Relaxed surfaces of NbCuGa2 (P4/mmm)

Miller indices refer to the conventional cell with roughly a = 4.0 Å, c = 3.8 Å. A slab's termination, or an adsorbate's site, needn't be the most stable one. Unless it was free, the lattice is the bulk crystal's, which may come from another functional.

A (001) slab with Ga12 beyond the crystal's formula (Cu4Ga20Nb4), relaxed in r2SCAN+rVV10:
28
Lattice="5.5577 0 0 0 5.5577 0 0 0 29.8217" pbc="T T F"
Ga 3.178 1.539 8.773
Ga 0.4 1.667 8.771
Ga 0.396 4.318 8.773
Ga 3.175 4.446 8.771
Ga 1.787 1.586 11.14
Ga 4.568 1.586 11.14
Ga 1.787 4.365 11.14
Ga 4.564 4.365 11.14
Cu 3.176 0.196 12.993
Cu 0.398 2.975 12.993
Nb 0.398 0.196 13.075
Nb 3.176 2.975 13.075
Ga 1.787 1.585 14.929
Ga 4.566 1.585 14.929
Ga 1.787 4.364 14.929
Ga 4.566 4.364 14.929
Nb 0.397 0.196 16.79
Cu 3.176 0.196 16.835
Cu 0.398 2.975 16.835
Nb 3.177 2.974 16.79
Ga 1.787 1.584 18.736
Ga 4.566 1.586 18.736
Ga 1.787 4.364 18.736
Ga 4.566 4.363 18.736
Ga 0.394 0.196 20.833
Ga 3.171 2.975 20.834
Ga 3.173 0.196 21.072
Ga 0.392 2.975 21.072

A (001) slab with Cu2Ga8 beyond the crystal's formula (Cu6Ga16Nb4), relaxed in r2SCAN+rVV10:
26
Lattice="5.5577 0 0 0 5.5577 0 0 0 26.0613" pbc="T T F"
Ga 1.478 1.478 7.727
Ga 4.08 1.478 7.727
Ga 1.478 4.08 7.727
Ga 4.08 4.08 7.727
Nb 0 0 9.395
Cu 2.779 0 9.399
Cu 0 2.779 9.399
Ga 1.426 1.426 11.115
Ga 4.132 1.426 11.115
Ga 1.426 4.132 11.115
Ga 4.132 4.132 11.115
Nb 0 0 13.031
Cu 2.779 0 13.031
Cu 0 2.779 13.031
Nb 2.779 2.779 13.031
Ga 1.426 1.426 14.946
Ga 4.132 1.426 14.946
Ga 1.426 4.132 14.946
Ga 4.132 4.132 14.946
Nb 0 0 16.666
Cu 2.779 0 16.662
Cu 0 2.779 16.662
Ga 1.478 1.478 18.334
Ga 4.08 1.478 18.334
Ga 1.478 4.08 18.334
Ga 4.08 4.08 18.334

A (001) slab with Ga4 beyond the crystal's formula (Cu3Ga10Nb3), relaxed in r2SCAN+rVV10:
16
Lattice="3.9299 0 0 0 3.9299 0 0 0 33.5822" pbc="T T F"
Ga 0 0 9.297
Ga 1.965 0 11.127
Ga 0 1.965 11.127
Cu 1.965 1.965 12.981
Nb 0 0 13.052
Ga 1.965 0 14.907
Ga 0 1.965 14.907
Nb 0 0 16.791
Cu 1.965 1.965 16.791
Ga 1.965 0 18.675
Ga 0 1.965 18.675
Nb 0 0 20.53
Cu 1.965 1.965 20.601
Ga 1.965 0 22.455
Ga 0 1.965 22.455
Ga 0 0 24.285

A (001) slab with Ga10Nb2 beyond the crystal's formula (Cu4Ga18Nb6), relaxed in r2SCAN+rVV10:
28
Lattice="5.5577 0 0 0 5.5577 0 0 0 29.8217" pbc="T T F"
Ga 0.79 4.767 8.633
Ga 3.483 0.006 8.787
Ga 5.552 2.074 8.787
Nb 2.781 2.777 9.363
Ga 1.363 1.368 11.109
Ga 4.19 4.195 11.109
Ga 4.177 1.381 11.162
Ga 1.384 4.173 11.181
Cu 2.772 0 12.979
Nb 5.554 0.004 13.031
Cu 0 2.786 12.979
Nb 2.777 2.781 13.052
Ga 1.399 1.399 14.911
Ga 4.163 1.394 14.91
Ga 1.394 4.163 14.912
Ga 4.158 4.158 14.911
Cu 2.786 0 16.843
Cu 0 2.772 16.843
Nb 2.781 2.777 16.769
Nb 0.004 5.554 16.79
Ga 4.173 1.384 18.64
Ga 1.368 1.363 18.712
Ga 1.381 4.177 18.66
Ga 4.195 4.19 18.712
Nb 2.777 2.781 20.459
Ga 0.006 3.483 21.034
Ga 2.074 5.552 21.034
Ga 4.767 0.79 21.188

A (001) slab with Cu2Ga12 beyond the crystal's formula (Cu6Ga20Nb4), relaxed in r2SCAN+rVV10:
30
Lattice="3.9299 0 0 0 7.8597 0 0 0 29.8217" pbc="T T F"
Ga 0 5.895 8.104
Ga 0 1.965 8.443
Ga 1.965 0.306 8.471
Ga 1.965 3.624 8.471
Cu 1.965 5.895 9.463
Ga 0 1.965 11.054
Ga 1.965 3.968 11.148
Ga 0 5.895 11.122
Ga 1.965 7.822 11.148
Cu 1.965 1.965 12.94
Cu 1.965 5.895 13.008
Nb 0 0.026 13.056
Nb 0 3.904 13.056
Ga 1.965 0 14.911
Ga 0 1.965 14.924
Ga 1.965 3.93 14.911
Ga 0 5.895 14.897
Cu 1.965 1.965 16.814
Nb 0 3.956 16.766
Nb 0 7.834 16.766
Cu 1.965 5.895 16.881
Ga 1.965 0.038 18.674
Ga 0 1.965 18.7
Ga 1.965 3.892 18.674
Ga 0 5.895 18.768
Cu 1.965 1.965 20.359
Ga 1.965 4.236 21.351
Ga 0 5.895 21.379
Ga 1.965 7.554 21.351
Ga 0 1.965 21.717

A (001) slab with Ga4Nb2 beyond the crystal's formula (Cu2Ga8Nb4), relaxed in r2SCAN+rVV10:
14
Lattice="3.9299 0 0 0 3.9299 0 0 0 26.0613" pbc="T T F"
Ga 1.965 1.965 6.985
Nb 0 0 7.44
Ga 1.965 0 9.281
Ga 0 1.965 9.281
Cu 1.965 1.965 11.107
Nb 0 0 11.155
Ga 1.965 0 13.031
Ga 0 1.965 13.031
Nb 0 0 14.906
Cu 1.965 1.965 14.954
Ga 1.965 0 16.78
Ga 0 1.965 16.78
Nb 0 0 18.621
Ga 1.965 1.965 19.076
